Relaxed structures from a DFT study of these cases:
- the reaction SiMe3(NMe2) → C5H14NSi* + H* (by C-H scission; SiMe3(NMe2) = (dimethylamino)trimethylsilane) on bare Co(0001)
- the reaction SiMe3(NMe2) → SiMe3* + NMe2* (SiMe3(NMe2) = (dimethylamino)trimethylsilane) on bare Co(0001)
- (dimethylamino)trimethylsilane adsorbed on bare Co(0001)

They can include metastable forms and reference structures, such as a clean host or a free molecule. Learned potentials proposed many of the starting structures, and made any amorphous part.

A slab (C5Co64H15NSi, net moment 114.7 μB), relaxed in r2SCAN+rVV10 with the first 32 atoms held:
86
Lattice="9.8533 0 0 -4.9267 8.5332 0 0 0 27.5" pbc="T T F"
Co 0 1.422 6
Co 2.463 1.422 6
Co 4.927 1.422 6
Co 7.39 1.422 6
Co -1.232 3.556 6
Co 1.232 3.556 6
Co 3.695 3.556 6
Co 6.158 3.556 6
Co -2.463 5.689 6
Co 0 5.689 6
Co 2.463 5.689 6
Co 4.927 5.689 6
Co -3.695 7.822 6
Co -1.232 7.822 6
Co 1.232 7.822 6
Co 3.695 7.822 6
Co 1.232 0.711 8.001
Co 3.695 0.711 8.001
Co 6.158 0.711 8.001
Co 8.622 0.711 8.001
Co 0 2.844 8.001
Co 2.463 2.844 8.001
Co 4.927 2.844 8.001
Co 7.39 2.844 8.001
Co -1.232 4.978 8.001
Co 1.232 4.978 8.001
Co 3.695 4.978 8.001
Co 6.158 4.978 8.001
Co -2.463 7.111 8.001
Co 0 7.111 8.001
Co 2.463 7.111 8.001
Co 4.927 7.111 8.001
Co 4.916 1.428 10.05
Co 7.391 1.429 10.047
Co -1.236 3.553 10.05
Co 1.226 3.563 10.049
Co 3.691 3.555 10.05
Co -2.473 5.693 10.049
Co 3.685 7.822 10.047
Co 0.026 1.408 10.113
Co 2.438 1.409 10.104
Co 6.153 3.559 10.066
Co -0.006 5.691 10.055
Co 2.46 5.69 10.056
Co 4.925 5.693 10.051
Co -1.234 7.824 10.056
Co 1.226 7.825 10.053
Co -3.698 7.851 10.102
Co 3.698 0.715 11.984
Co 6.156 0.715 11.965
Co 8.601 0.706 11.966
Co 4.922 2.848 11.981
Co 7.384 2.848 11.983
Co -0.007 2.864 11.973
Co 2.465 2.859 11.966
Co -1.238 4.982 11.972
Co 1.231 4.985 11.975
Co 3.692 4.98 11.982
Co 6.155 4.982 11.984
Co -2.468 7.107 11.979
Co 0 7.108 11.974
Co 2.454 7.107 11.972
Co 4.914 7.103 11.965
Co 1.229 0.713 12.316
H 4.36 0.49 14.224
H 8.696 0.63 14.344
H -0.058 2.709 14.311
H -2.605 6.482 14.354
N 0.94 0.853 14.55
H 4.647 7.644 14.599
H 1.667 2.849 14.693
C 9.528 0.162 14.886
C 0.761 2.28 14.904
H 3.884 1.999 15.013
C 3.918 0.914 15.136
C -2.636 6.834 15.393
Si 2.276 0.153 15.557
H 4.618 0.693 15.949
H -3.504 6.371 15.868
H -1.738 6.446 15.884
H 9.3 0.237 15.959
H 0.492 2.398 15.962
C 1.935 0.565 17.357
H 2.065 1.626 17.575
H 0.942 0.265 17.697
H 2.661 0.02 17.968

A slab (C5Co64H15NSi, net moment 114.7 μB), relaxed in r2SCAN+rVV10 with the first 32 atoms held:
86
Lattice="9.8533 0 0 -4.9267 8.5332 0 0 0 27.5" pbc="T T F"
Co 0 1.422 6
Co 2.463 1.422 6
Co 4.927 1.422 6
Co 7.39 1.422 6
Co -1.232 3.556 6
Co 1.232 3.556 6
Co 3.695 3.556 6
Co 6.158 3.556 6
Co -2.463 5.689 6
Co 0 5.689 6
Co 2.463 5.689 6
Co 4.927 5.689 6
Co -3.695 7.822 6
Co -1.232 7.822 6
Co 1.232 7.822 6
Co 3.695 7.822 6
Co 1.232 0.711 8.001
Co 3.695 0.711 8.001
Co 6.158 0.711 8.001
Co 8.622 0.711 8.001
Co 0 2.844 8.001
Co 2.463 2.844 8.001
Co 4.927 2.844 8.001
Co 7.39 2.844 8.001
Co -1.232 4.978 8.001
Co 1.232 4.978 8.001
Co 3.695 4.978 8.001
Co 6.158 4.978 8.001
Co -2.463 7.111 8.001
Co 0 7.111 8.001
Co 2.463 7.111 8.001
Co 4.927 7.111 8.001
Co 4.92 1.428 10.045
Co 7.389 1.428 10.045
Co -1.234 3.553 10.048
Co 3.69 3.553 10.048
Co -2.47 5.695 10.049
Co 4.926 5.695 10.05
Co 0.024 1.407 10.11
Co 2.431 1.408 10.11
Co 1.228 3.564 10.052
Co 6.154 3.561 10.062
Co -0.004 5.692 10.056
Co 2.459 5.692 10.056
Co -3.7 7.847 10.106
Co -1.232 7.822 10.051
Co 1.227 7.827 10.058
Co 3.687 7.821 10.052
Co 3.706 0.709 11.964
Co 6.155 0.716 11.977
Co 8.604 0.709 11.965
Co 4.927 2.846 11.978
Co 7.383 2.845 11.978
Co -0.01 2.86 11.971
Co 2.467 2.86 11.972
Co -1.238 4.979 11.969
Co 1.228 4.988 11.979
Co 3.694 4.979 11.969
Co 6.155 4.984 11.977
Co -2.46 7.113 11.981
Co 0.002 7.112 11.978
Co 2.453 7.112 11.978
Co 4.917 7.112 11.983
Co 1.229 0.711 12.33
H 0.06 2.79 14.309
H 2.401 2.792 14.312
H 4.685 6.493 14.318
H -2.11 6.596 14.326
N 1.232 1.04 14.552
H 3.34 1.324 14.635
H 8.978 1.323 14.65
C 0.044 1.857 14.89
C 2.422 1.855 14.887
C 4.638 7.047 15.263
C -2.144 7.085 15.307
H 3.71 7.622 15.262
H -1.228 7.669 15.415
Si -3.696 8.071 15.572
H 0.039 2.138 15.952
H 2.436 2.129 15.951
H -2.119 6.286 16.056
H 4.566 6.3 16.06
C 1.196 0.058 17.376
H 0.285 0.594 17.65
H 2.052 0.668 17.67
H -3.7 7.682 17.983

A slab (C5Co64H15NSi, net moment 114.7 μB), relaxed in r2SCAN+rVV10 with the first 32 atoms held:
86
Lattice="9.8533 0 0 -4.9267 8.5332 0 0 0 27.5" pbc="T T F"
Co 0 1.422 6
Co 2.463 1.422 6
Co 4.927 1.422 6
Co 7.39 1.422 6
Co -1.232 3.556 6
Co 1.232 3.556 6
Co 3.695 3.556 6
Co 6.158 3.556 6
Co -2.463 5.689 6
Co 0 5.689 6
Co 2.463 5.689 6
Co 4.927 5.689 6
Co -3.695 7.822 6
Co -1.232 7.822 6
Co 1.232 7.822 6
Co 3.695 7.822 6
Co 1.232 0.711 8.001
Co 3.695 0.711 8.001
Co 6.158 0.711 8.001
Co 8.622 0.711 8.001
Co 0 2.844 8.001
Co 2.463 2.844 8.001
Co 4.927 2.844 8.001
Co 7.39 2.844 8.001
Co -1.232 4.978 8.001
Co 1.232 4.978 8.001
Co 3.695 4.978 8.001
Co 6.158 4.978 8.001
Co -2.463 7.111 8.001
Co 0 7.111 8.001
Co 2.463 7.111 8.001
Co 4.927 7.111 8.001
Co 4.927 1.424 10.05
Co 2.46 5.697 10.047
Co 4.924 5.686 10.049
Co -0.006 1.424 10.057
Co 7.386 1.427 10.055
Co 2.456 1.451 10.102
Co 1.25 3.543 10.103
Co 3.663 3.542 10.114
Co -1.231 3.561 10.051
Co 6.151 3.561 10.051
Co -2.466 5.692 10.066
Co -0.005 5.689 10.05
Co -3.694 7.829 10.05
Co -1.239 7.826 10.051
Co 1.226 7.825 10.056
Co 3.692 7.826 10.052
Co 1.229 0.71 11.985
Co 3.697 0.704 11.966
Co 6.16 0.709 11.975
Co 8.613 0.712 11.973
Co 4.942 2.841 11.972
Co 7.391 2.847 11.973
Co -0.006 2.85 11.983
Co -1.233 4.981 11.983
Co 1.224 4.993 11.963
Co 3.696 5.001 11.967
Co 6.157 4.981 11.984
Co -2.464 7.115 11.983
Co -0.004 7.115 11.982
Co 2.46 7.122 11.972
Co 4.925 7.113 11.966
Co 2.462 2.848 12.309
H 0.644 0.217 14.318
H 4.838 2.928 14.304
H -0.421 3.373 14.332
H 3.605 4.935 14.312
N 2.732 3.015 14.542
H 1.856 4.952 14.608
H 4.075 1.368 14.66
C 4.049 2.434 14.889
C 2.791 4.457 14.875
H -2.681 8.461 14.998
C 1.288 0.422 15.182
C -0.15 3.166 15.374
Si 1.449 2.235 15.56
H -0.963 2.57 15.798
H -0.129 4.123 15.901
H 2.998 4.618 15.942
H 4.289 2.587 15.95
H -4.105 8.469 16.045
C 1.966 2.366 17.361
H 2.819 1.729 17.605
H 2.199 3.383 17.68
H 1.125 2.025 17.973

A slab (C5Co64H15NSi, net moment 114.7 μB), relaxed in r2SCAN+rVV10 with the first 32 atoms held:
86
Lattice="9.8533 0 0 -4.9267 8.5332 0 0 0 27.5" pbc="T T F"
Co 0 1.422 6
Co 2.463 1.422 6
Co 4.927 1.422 6
Co 7.39 1.422 6
Co -1.232 3.556 6
Co 1.232 3.556 6
Co 3.695 3.556 6
Co 6.158 3.556 6
Co -2.463 5.689 6
Co 0 5.689 6
Co 2.463 5.689 6
Co 4.927 5.689 6
Co -3.695 7.822 6
Co -1.232 7.822 6
Co 1.232 7.822 6
Co 3.695 7.822 6
Co 1.232 0.711 8.001
Co 3.695 0.711 8.001
Co 6.158 0.711 8.001
Co 8.622 0.711 8.001
Co 0 2.844 8.001
Co 2.463 2.844 8.001
Co 4.927 2.844 8.001
Co 7.39 2.844 8.001
Co -1.232 4.978 8.001
Co 1.232 4.978 8.001
Co 3.695 4.978 8.001
Co 6.158 4.978 8.001
Co -2.463 7.111 8.001
Co 0 7.111 8.001
Co 2.463 7.111 8.001
Co 4.927 7.111 8.001
Co -0.009 1.429 10.046
Co 2.465 1.428 10.05
Co 3.691 3.555 10.05
Co 6.156 3.563 10.05
Co 0 5.694 10.05
Co 3.696 7.823 10.045
Co 4.944 1.408 10.106
Co 7.357 1.41 10.112
Co -1.236 3.554 10.053
Co 1.228 3.559 10.065
Co -2.466 5.691 10.056
Co 2.456 5.692 10.05
Co 4.92 5.69 10.057
Co -3.698 7.826 10.053
Co -1.238 7.824 10.057
Co 1.225 7.851 10.101
Co 1.226 0.715 11.964
Co 3.683 0.715 11.985
Co 8.636 0.706 11.964
Co -0.001 2.848 11.984
Co 2.459 2.849 11.979
Co 4.919 2.86 11.965
Co 7.391 2.864 11.976
Co -1.233 4.983 11.975
Co 1.228 4.981 11.983
Co 3.691 4.979 11.986
Co 6.152 4.986 11.976
Co -2.471 7.109 11.974
Co -0.002 7.107 11.979
Co 2.469 7.102 11.96
Co 4.929 7.108 11.971
Co 6.155 0.713 12.306
H 3.003 0.557 14.228
H 8.532 0.58 14.344
H 7.478 2.676 14.302
H 0.143 6.51 14.331
N 6.438 0.845 14.545
H 2.697 7.613 14.595
H 5.752 2.855 14.667
C 7.689 0.13 14.884
C 6.644 2.269 14.891
H 3.527 2.054 15.006
C 3.464 0.971 15.134
C 0.112 6.853 15.373
Si 5.088 0.17 15.55
H -0.824 6.479 15.797
H 0.938 6.368 15.9
H 7.916 0.198 15.958
H 2.763 0.774 15.953
H 6.906 2.391 15.951
C 5.437 0.57 17.352
H 5.336 1.634 17.571
H 6.421 0.243 17.693
H 4.697 0.044 17.961

A slab (C5Co64H15NSi, net moment 114.7 μB), relaxed in r2SCAN+rVV10 with the first 32 atoms held:
86
Lattice="9.8533 0 0 -4.9267 8.5332 0 0 0 27.5" pbc="T T F"
Co 0 1.422 6
Co 2.463 1.422 6
Co 4.927 1.422 6
Co 7.39 1.422 6
Co -1.232 3.556 6
Co 1.232 3.556 6
Co 3.695 3.556 6
Co 6.158 3.556 6
Co -2.463 5.689 6
Co 0 5.689 6
Co 2.463 5.689 6
Co 4.927 5.689 6
Co -3.695 7.822 6
Co -1.232 7.822 6
Co 1.232 7.822 6
Co 3.695 7.822 6
Co 1.232 0.711 8.001
Co 3.695 0.711 8.001
Co 6.158 0.711 8.001
Co 8.622 0.711 8.001
Co 0 2.844 8.001
Co 2.463 2.844 8.001
Co 4.927 2.844 8.001
Co 7.39 2.844 8.001
Co -1.232 4.978 8.001
Co 1.232 4.978 8.001
Co 3.695 4.978 8.001
Co 6.158 4.978 8.001
Co -2.463 7.111 8.001
Co 0 7.111 8.001
Co 2.463 7.111 8.001
Co 4.927 7.111 8.001
Co 4.918 1.429 10.047
Co 7.392 1.427 10.049
Co -1.235 3.555 10.049
Co 1.23 3.563 10.049
Co 4.928 5.694 10.049
Co -1.231 7.822 10.046
Co 0.017 1.409 10.103
Co 2.43 1.409 10.113
Co 3.691 3.553 10.051
Co 6.155 3.559 10.066
Co -2.47 5.693 10.051
Co -0.006 5.689 10.057
Co 2.461 5.691 10.056
Co 1.229 7.825 10.053
Co 3.689 7.823 10.057
Co -3.701 7.851 10.102
Co 3.709 0.706 11.965
Co 6.154 0.714 11.965
Co 8.612 0.715 11.984
Co 4.926 2.848 11.984
Co 7.387 2.848 11.978
Co -0.008 2.858 11.964
Co 2.465 2.863 11.975
Co -1.235 4.978 11.985
Co 1.226 4.985 11.976
Co 3.694 4.982 11.973
Co 6.155 4.983 11.985
Co -2.458 7.103 11.964
Co 0.003 7.107 11.972
Co 2.457 7.108 11.975
Co 4.925 7.108 11.981
Co 1.228 0.713 12.313
H 7.919 0.57 14.235
H 3.602 0.552 14.342
H 2.565 2.674 14.295
H 5.058 6.523 14.36
N 1.512 0.849 14.546
H -2.257 7.599 14.6
H 0.846 2.865 14.689
C 2.752 0.115 14.885
C 1.737 2.27 14.895
H 8.462 2.083 14.966
C 8.388 1.005 15.127
C 5.018 6.878 15.397
Si 0.153 0.196 15.554
H 4.073 6.518 15.816
H 5.832 6.394 15.941
H 2.981 0.184 15.958
H 7.691 0.839 15.955
H 2.017 2.383 15.951
C 0.501 0.61 17.352
H 0.386 1.675 17.566
H 1.49 0.299 17.693
H 9.621 0.078 17.965

A slab (C5Co64H15NSi, net moment 114.7 μB), relaxed in r2SCAN+rVV10 with the first 32 atoms held:
86
Lattice="9.8533 0 0 -4.9267 8.5332 0 0 0 27.5" pbc="T T F"
Co 0 1.422 6
Co 2.463 1.422 6
Co 4.927 1.422 6
Co 7.39 1.422 6
Co -1.232 3.556 6
Co 1.232 3.556 6
Co 3.695 3.556 6
Co 6.158 3.556 6
Co -2.463 5.689 6
Co 0 5.689 6
Co 2.463 5.689 6
Co 4.927 5.689 6
Co -3.695 7.822 6
Co -1.232 7.822 6
Co 1.232 7.822 6
Co 3.695 7.822 6
Co 1.232 0.711 8.001
Co 3.695 0.711 8.001
Co 6.158 0.711 8.001
Co 8.622 0.711 8.001
Co 0 2.844 8.001
Co 2.463 2.844 8.001
Co 4.927 2.844 8.001
Co 7.39 2.844 8.001
Co -1.232 4.978 8.001
Co 1.232 4.978 8.001
Co 3.695 4.978 8.001
Co 6.158 4.978 8.001
Co -2.463 7.111 8.001
Co 0 7.111 8.001
Co 2.463 7.111 8.001
Co 4.927 7.111 8.001
Co 4.918 1.427 10.045
Co 7.392 1.425 10.049
Co -1.233 3.554 10.049
Co 3.692 3.554 10.048
Co 4.927 5.692 10.048
Co 0.016 1.411 10.106
Co 2.43 1.409 10.106
Co 1.227 3.563 10.051
Co 6.156 3.557 10.062
Co -2.471 5.694 10.05
Co -0.004 5.69 10.058
Co 2.461 5.689 10.06
Co -1.231 7.821 10.05
Co 1.228 7.824 10.055
Co 3.687 7.823 10.053
Co -3.699 7.855 10.109
Co 3.708 0.712 11.963
Co 6.154 0.716 11.965
Co 8.614 0.71 11.985
Co 4.925 2.85 11.978
Co 7.389 2.847 11.974
Co -0.001 2.85 11.98
Co 2.463 2.86 11.965
Co -1.235 4.975 11.973
Co 1.229 4.983 11.982
Co 3.695 4.979 11.983
Co 6.153 4.978 11.981
Co -2.456 7.1 11.973
Co 0.005 7.109 11.978
Co 2.457 7.106 11.978
Co 4.915 7.103 11.966
Co 1.23 0.711 12.319
H 7.915 0.838 14.249
H 3.609 0.89 14.346
H 0.177 3.429 14.349
H -2.331 7.303 14.307
N 1.52 0.583 14.544
H 2.67 2.373 14.591
H -4.052 7.093 14.681
C 2.756 1.325 14.883
C -3.17 7.697 14.898
H 3.555 7.86 14.968
C 8.399 0.404 15.134
C 0.085 3.08 15.385
Si 0.158 1.229 15.553
H -0.882 3.436 15.751
H 7.708 0.559 15.971
H 2.981 1.265 15.958
H 0.868 3.574 15.966
H -2.902 7.588 15.957
C 0.512 0.828 17.353
H -4.524 8.298 17.576
H 1.5 1.147 17.689
H -0.222 1.362 17.964

A slab (C5Co64H15NSi, net moment 114.8 μB), relaxed in r2SCAN+rVV10 with the first 32 atoms held:
86
Lattice="9.8533 0 0 -4.9267 8.5332 0 0 0 27.5" pbc="T T F"
Co 0 1.422 6
Co 2.463 1.422 6
Co 4.927 1.422 6
Co 7.39 1.422 6
Co -1.232 3.556 6
Co 1.232 3.556 6
Co 3.695 3.556 6
Co 6.158 3.556 6
Co -2.463 5.689 6
Co 0 5.689 6
Co 2.463 5.689 6
Co 4.927 5.689 6
Co -3.695 7.822 6
Co -1.232 7.822 6
Co 1.232 7.822 6
Co 3.695 7.822 6
Co 1.232 0.711 8.001
Co 3.695 0.711 8.001
Co 6.158 0.711 8.001
Co 8.622 0.711 8.001
Co 0 2.844 8.001
Co 2.463 2.844 8.001
Co 4.927 2.844 8.001
Co 7.39 2.844 8.001
Co -1.232 4.978 8.001
Co 1.232 4.978 8.001
Co 3.695 4.978 8.001
Co 6.158 4.978 8.001
Co -2.463 7.111 8.001
Co 0 7.111 8.001
Co 2.463 7.111 8.001
Co 4.927 7.111 8.001
Co 1.224 3.554 10.046
Co -0.004 5.688 10.041
Co 4.924 5.687 10.047
Co 1.23 7.825 10.041
Co 0.01 1.415 10.062
Co 2.463 1.422 10.068
Co 4.917 1.418 10.059
Co 7.391 1.423 10.056
Co -1.237 3.555 10.052
Co 3.696 3.558 10.051
Co 6.162 3.561 10.058
Co -2.472 5.721 10.108
Co 2.462 5.686 10.058
Co -3.687 7.812 10.112
Co -1.259 7.816 10.114
Co 3.699 7.823 10.051
Co 2.458 2.881 11.95
Co 1.243 0.697 12.028
Co 3.696 0.73 12.031
Co 6.166 0.717 11.97
Co 8.632 0.707 11.968
Co 0.002 2.836 11.976
Co 4.927 2.831 11.97
Co 7.388 2.841 11.983
Co -1.236 4.967 11.963
Co 1.231 4.969 11.966
Co 3.683 4.961 12.007
Co 6.16 4.962 12.013
Co 0.039 7.088 11.953
Co 2.453 7.113 11.965
Co 4.887 7.095 12
Co -2.45 7.107 12.274
H 4.901 5.651 12.996
C 2.572 0.125 13.756
H 3.437 0.773 14.035
H 1.664 0.644 14.111
H -0.111 7.37 14.064
N -2.217 7.328 14.351
H 4.278 7.353 14.424
H 5.88 4.539 14.774
C -0.848 7.057 14.82
H -0.713 5.99 14.997
H 9.735 0.161 15.442
C 4.775 7.605 15.364
C 6.383 4.961 15.647
Si -3.412 6.818 15.611
H -2.471 4.521 15.693
H -0.619 7.623 15.731
H 4.132 7.242 16.173
H 5.838 4.635 16.539
H -2.518 8.513 17.209
C -2.769 7.45 17.256
H -1.89 6.909 17.61
H -3.552 7.334 18.01

A slab (C5Co64H15NSi, net moment 114.8 μB), relaxed in r2SCAN+rVV10 with the first 32 atoms held:
86
Lattice="9.8533 0 0 -4.9267 8.5332 0 0 0 27.5" pbc="T T F"
Co 0 1.422 6
Co 2.463 1.422 6
Co 4.927 1.422 6
Co 7.39 1.422 6
Co -1.232 3.555 6
Co 1.232 3.555 6
Co 3.695 3.555 6
Co 6.158 3.555 6
Co -2.463 5.689 6
Co 0 5.689 6
Co 2.463 5.689 6
Co 4.927 5.689 6
Co -3.695 7.822 6
Co -1.232 7.822 6
Co 1.232 7.822 6
Co 3.695 7.822 6
Co 1.232 0.711 8.001
Co 3.695 0.711 8.001
Co 6.158 0.711 8.001
Co 8.622 0.711 8.001
Co 0 2.844 8.001
Co 2.463 2.844 8.001
Co 4.927 2.844 8.001
Co 7.39 2.844 8.001
Co -1.232 4.978 8.001
Co 1.232 4.978 8.001
Co 3.695 4.978 8.001
Co 6.158 4.978 8.001
Co -2.463 7.111 8.001
Co 0 7.111 8.001
Co 2.463 7.111 8.001
Co 4.927 7.111 8.001
Co 3.697 3.555 10.042
Co -0.001 5.69 10.047
Co 0.005 1.42 10.055
Co 2.454 1.423 10.057
Co 4.936 1.411 10.075
Co 7.379 1.429 10.123
Co -1.25 3.544 10.066
Co 1.224 3.564 10.051
Co 6.173 3.554 10.076
Co -2.465 5.696 10.055
Co 2.451 5.691 10.051
Co 4.921 5.697 10.056
Co -3.697 7.824 10.084
Co -1.237 7.821 10.056
Co 1.233 7.845 10.066
Co 3.699 7.819 10.054
Co 1.255 0.704 12.043
Co 3.695 0.698 11.957
Co 8.665 0.686 11.958
Co -0.002 2.848 11.96
Co 2.45 2.846 11.958
Co 4.886 2.869 11.954
Co -1.235 4.963 11.964
Co 1.214 4.987 11.984
Co 3.687 4.99 11.958
Co 6.17 4.986 11.956
Co -2.449 7.104 12.036
Co 0.014 7.122 11.964
Co 2.458 7.111 11.96
Co 4.944 7.094 12.036
Co 6.143 0.732 12.15
Co 7.369 2.847 12.15
N 6.745 1.796 13.735
H 8.567 0.725 14.047
H 4.912 2.872 14.045
Si -3.458 7.691 14.21
C 7.753 1.203 14.613
H 0.816 1.632 14.582
C 5.731 2.395 14.608
H 3.933 6.977 14.562
H -1.85 5.805 14.773
H 2.51 1.312 14.932
H 5.08 5.696 14.929
H -1.04 7.371 14.87
C 1.503 0.892 14.997
C 4.917 6.775 14.988
C -1.98 6.85 15.062
H 6.176 3.173 15.244
H 7.31 0.425 15.25
H 5.274 1.633 15.254
H 8.215 1.965 15.256
H 4.89 7.06 16.047
H 1.254 0.761 16.058
H -2.186 6.891 16.141

A slab (C5Co64H15NSi, net moment 114.7 μB), relaxed in r2SCAN+rVV10 with the first 32 atoms held:
86
Lattice="9.8533 0 0 -4.9267 8.5332 0 0 0 27.5" pbc="T T F"
Co 0 1.422 6
Co 2.463 1.422 6
Co 4.927 1.422 6
Co 7.39 1.422 6
Co -1.232 3.556 6
Co 1.232 3.556 6
Co 3.695 3.556 6
Co 6.158 3.556 6
Co -2.463 5.689 6
Co 0 5.689 6
Co 2.463 5.689 6
Co 4.927 5.689 6
Co -3.695 7.822 6
Co -1.232 7.822 6
Co 1.232 7.822 6
Co 3.695 7.822 6
Co 1.232 0.711 8.001
Co 3.695 0.711 8.001
Co 6.158 0.711 8.001
Co 8.622 0.711 8.001
Co 0 2.844 8.001
Co 2.463 2.844 8.001
Co 4.927 2.844 8.001
Co 7.39 2.844 8.001
Co -1.232 4.978 8.001
Co 1.232 4.978 8.001
Co 3.695 4.978 8.001
Co 6.158 4.978 8.001
Co -2.463 7.111 8.001
Co 0 7.111 8.001
Co 2.463 7.111 8.001
Co 4.927 7.111 8.001
Co -0.009 1.429 10.048
Co 2.465 1.428 10.049
Co 6.156 3.563 10.05
Co 0.001 5.694 10.05
Co 3.696 7.823 10.046
Co 4.944 1.41 10.103
Co 7.357 1.409 10.114
Co -1.236 3.553 10.051
Co 1.229 3.56 10.066
Co 3.691 3.555 10.051
Co -2.466 5.692 10.055
Co 2.457 5.693 10.051
Co 4.921 5.69 10.056
Co -3.697 7.826 10.053
Co -1.237 7.824 10.057
Co 1.225 7.851 10.101
Co 1.229 0.715 11.967
Co 3.687 0.717 11.982
Co 8.636 0.707 11.967
Co -0.001 2.848 11.985
Co 2.462 2.847 11.982
Co 4.917 2.859 11.967
Co 7.391 2.865 11.974
Co -1.233 4.982 11.971
Co 1.229 4.983 11.984
Co 3.692 4.98 11.983
Co 6.153 4.986 11.975
Co -2.47 7.111 11.976
Co -0.001 7.109 11.982
Co 2.468 7.103 11.964
Co 4.93 7.108 11.971
Co 6.155 0.713 12.311
H 2.967 0.539 14.315
H 8.528 0.633 14.323
H 7.424 2.705 14.304
H -0.233 6.528 14.325
N 6.43 0.846 14.54
H 2.736 7.644 14.594
H 5.695 2.838 14.67
C 7.702 0.165 14.874
C 6.601 2.274 14.892
H 3.53 2.04 15.054
C 3.465 0.959 15.197
C 0.076 6.832 15.333
Si 5.097 0.142 15.551
H 1.012 6.319 15.56
H 7.937 0.25 15.945
H 2.801 0.776 16.049
H 6.86 2.398 15.952
H -0.687 6.453 16.02
C 5.495 0.479 17.356
H 5.445 1.54 17.609
H 6.469 0.1 17.672
H -0.185 8.502 17.963
